Relaxed structures: Fm-3m Mg2Ge(110) on I41/amd HfSiO4(101)

2 cells of Mg2Ge(110) on 2 of HfSiO4(101), with [001] along [010]; the film is strained by +3.4% and −1.2% in the plane and −0.3% along its normal. The learned potential PET-MAD placed the film on the substrate, for up to three pairs of terminations. DFT then relaxed up to 6 Å on each side of the interface, with the rest of the substrate held and the rest of the film rigid, and the same atoms of each slab alone.

The interface (20 Ge, 20 Hf, 40 Mg, 80 O and 20 Si atoms), relaxed in r2SCAN+rVV10:
180
Lattice="-3.8999 5.2712 0 -7.1246 -5.2712 0 0 0 57.6" pbc="T T F"
O -7.156 -3.673 7.201
O -9.506 -0.499 7.2
O -3.993 -0.499 7.2
O -5.543 1.598 7.201
Hf -8.136 -1.942 7.371
Hf -2.623 -1.941 7.371
O -8.148 2.126 7.66
O -2.636 2.126 7.66
Si -10.746 0.205 7.941
Si -5.234 0.205 7.941
O -6.575 -0.786 8.018
O -1.063 -0.786 8.018
Si -4.17 -3.084 9.238
Si -2.558 2.187 9.238
O -8.348 -2.097 9.384
O -2.836 -2.097 9.384
O -6.721 -4.971 9.62
O -5.108 0.3 9.62
O -5.437 -2.504 10.048
O -7.887 0.805 10.048
O -2.375 0.805 10.048
O -3.824 2.768 10.048
Hf -6.819 -0.966 10.336
Hf -1.307 -0.966 10.336
Hf -5.735 -4.242 11.409
Hf -4.123 1.03 11.409
O -7.164 -2.734 11.758
O -8.611 -0.78 11.758
O -3.099 -0.78 11.758
O -5.552 2.537 11.758
O -5.858 -0.256 12.022
O -0.346 -0.256 12.022
O -4.267 -3.157 12.512
Si -8.475 -2.192 12.532
Si -2.963 -2.192 12.532
O -2.654 2.115 12.512
Si -5.719 -0.153 13.635
Si -0.207 -0.153 13.635
O -6.027 -4.459 13.654
O -4.415 0.812 13.654
O -8.336 -2.089 14.145
O -2.823 -2.089 14.145
O -5.58 -1.559 14.431
O -7.023 0.392 14.431
O -1.51 0.392 14.431
O -3.967 3.712 14.431
Hf -4.575 -3.385 14.738
Hf -2.963 1.886 14.738
Hf -7.331 -1.346 15.84
Hf -1.819 -1.346 15.84
O -6.327 -3.171 16.146
O -8.783 0.149 16.146
O -3.271 0.149 16.146
O -4.714 2.1 16.146
O -3.571 -2.642 16.433
O -1.958 2.629 16.433
Si -6.187 -4.578 16.943
O -5.879 -0.271 16.924
O -0.367 -0.271 16.924
Si -4.575 0.693 16.943
Si -8.944 -2.539 18.046
Si -3.431 -2.539 18.046
O -7.64 -1.574 18.066
O -2.127 -1.574 18.066
O -6.048 -4.475 18.556
O -4.436 0.796 18.556
O -4.735 -1.994 18.843
O -7.192 1.326 18.843
O -1.68 1.326 18.843
O -3.123 3.277 18.843
Hf -6.187 -0.5 19.149
Hf -0.675 -0.5 19.149
Hf -5.044 -3.732 20.252
Hf -3.431 1.54 20.252
O -6.496 -2.237 20.558
O -7.939 -0.286 20.558
O -2.427 -0.286 20.558
O -4.883 3.034 20.558
O -6.795 -5.027 20.845
O -5.183 0.244 20.845
O -3.592 -2.657 21.335
O -1.979 2.614 21.335
Si -7.8 -1.692 21.355
Si -2.288 -1.692 21.355
Si -6.656 -4.925 22.457
O -5.352 -3.96 22.477
Si -5.044 0.347 22.457
O -3.74 1.311 22.477
O -7.663 -1.587 22.967
O -6.046 3.679 22.967
O -4.921 -1.078 23.221
O -0.858 0.88 23.221
O -6.348 0.893 23.253
O -3.291 4.211 23.253
Hf -7.791 2.388 23.573
Hf -2.283 2.394 23.573
Hf -6.642 -0.878 24.653
Hf -1.17 -0.823 24.653
O -5.588 -2.671 25.008
O -8.089 0.616 25.005
O -2.576 0.709 25.008
O -4.064 2.627 25.005
O -8.271 -2.249 25.267
O -2.958 -1.98 25.267
O -6.84 -4.997 25.66
O -5.167 0.192 25.66
Si -9.397 1.177 25.784
Si -3.911 1.212 25.784
Si -8.242 -2.137 26.898
Si -2.842 -1.985 26.898
O -6.954 -1.14 27.023
O -1.512 -1.046 27.024
O -9.653 -1.543 27.378
O -9.339 1.239 27.412
O -3.834 1.249 27.412
O -6.587 1.763 27.378
O -8.131 -3.484 27.833
O -4.098 -1.485 27.833
Hf -10.951 -0.04 27.875
Hf -5.529 0.081 27.875
Mg -8.126 1.894 28.817
Mg -2.853 2.218 28.817
Ge -10.259 -0.903 30.351
Ge -6.152 0.996 30.351
Mg -7.634 -1.109 30.652
Mg -5.581 3.567 30.652
Mg -7.725 2.343 32.389
Mg -2.306 2.469 32.388
Ge -6.549 -2.702 32.471
Ge -2.887 -0.201 32.471
Mg -5.528 -0.199 32.638
Mg -0.194 0.043 32.638
Mg -7.511 -1.437 34.717
Ge -6.678 1.192 34.745
Mg -5.859 3.78 34.717
Ge -3.101 3.808 34.745
Mg -5.522 -4.049 34.765
Mg -3.875 1.174 34.765
Ge -6.501 -2.771 36.984
Mg -3.744 -2.771 36.984
Mg -5.694 -0.135 36.984
Ge -2.938 -0.135 36.984
Mg -0.182 -0.135 36.984
Mg -2.132 2.501 36.984
Mg -5.526 -4.088 39.22
Mg -7.476 -1.453 39.22
Mg -1.963 -1.453 39.22
Ge -6.669 1.183 39.22
Mg -3.913 1.183 39.22
Ge -3.107 3.818 39.22
Ge -6.501 -2.771 41.456
Mg -3.744 -2.771 41.456
Mg -5.694 -0.135 41.456
Ge -2.938 -0.135 41.456
Mg -0.182 -0.135 41.456
Mg -2.132 2.501 41.456
Mg -5.526 -4.088 43.691
Mg -7.476 -1.453 43.691
Mg -1.963 -1.453 43.691
Ge -6.669 1.183 43.691
Mg -3.913 1.183 43.691
Ge -3.107 3.818 43.691
Ge -6.501 -2.771 45.927
Mg -3.744 -2.771 45.927
Mg -5.694 -0.135 45.927
Ge -2.938 -0.135 45.927
Mg -0.182 -0.135 45.927
Mg -2.132 2.501 45.927
Mg -5.541 -4.068 48.177
Mg -7.462 -1.471 48.177
Mg -1.978 -1.432 48.177
Ge -6.67 1.184 48.229
Mg -3.899 1.165 48.177
Ge -3.107 3.819 48.229
Mg -3.841 -2.642 50.319
Mg -5.601 -0.261 50.319
Mg -0.279 -0.007 50.319
Mg -2.039 2.374 50.319
Ge -6.505 -2.771 50.391
Ge -2.942 -0.136 50.391

The strained slab of Fm-3m Mg2Ge(110) alone (20 Ge and 40 Mg atoms), relaxed in r2SCAN+rVV10:
60
Lattice="-3.8999 5.2712 0 -7.1246 -5.2712 0 0 0 33.6" pbc="T T F"
Ge -6.716 1.144 6.713
Ge -3.154 3.78 6.713
Mg -7.615 -1.367 6.817
Mg -9.38 1.019 6.817
Mg -4.052 1.269 6.817
Mg -5.818 3.655 6.817
Ge -6.547 -2.809 8.904
Ge -2.985 -0.174 8.904
Mg -5.758 -0.15 8.959
Mg -7.674 2.439 8.959
Mg -2.196 2.485 8.959
Mg -4.111 5.074 8.959
Mg -7.528 -1.483 11.195
Mg -9.465 1.135 11.195
Ge -6.715 1.144 11.232
Mg -3.965 1.152 11.195
Mg -5.903 3.771 11.195
Ge -3.153 3.779 11.232
Ge -6.546 -2.81 13.436
Mg -5.74 -0.174 13.436
Ge -2.984 -0.174 13.436
Mg -7.69 2.462 13.436
Mg -2.178 2.462 13.436
Mg -4.128 5.097 13.436
Mg -7.521 -1.492 15.672
Mg -9.471 1.144 15.672
Ge -6.715 1.144 15.672
Mg -3.959 1.144 15.672
Mg -5.909 3.779 15.672
Ge -3.153 3.779 15.672
Ge -6.546 -2.81 17.908
Mg -5.74 -0.174 17.908
Ge -2.984 -0.174 17.908
Mg -7.69 2.462 17.908
Mg -2.178 2.462 17.908
Mg -4.128 5.097 17.908
Mg -7.521 -1.492 20.144
Mg -9.471 1.144 20.144
Ge -6.715 1.144 20.144
Mg -3.959 1.144 20.144
Mg -5.909 3.779 20.144
Ge -3.153 3.779 20.144
Ge -6.546 -2.81 22.38
Mg -5.74 -0.174 22.38
Ge -2.984 -0.174 22.38
Mg -7.69 2.462 22.38
Mg -2.178 2.462 22.38
Mg -4.128 5.097 22.38
Mg -5.586 -4.107 24.629
Mg -7.507 -1.51 24.63
Mg -2.024 -1.471 24.629
Mg -3.945 1.126 24.63
Ge -6.715 1.145 24.682
Ge -3.153 3.78 24.682
Ge -6.55 -2.81 26.843
Mg -3.886 -2.681 26.772
Mg -5.647 -0.3 26.772
Ge -2.988 -0.175 26.843
Mg -0.324 -0.046 26.772
Mg -2.085 2.335 26.772
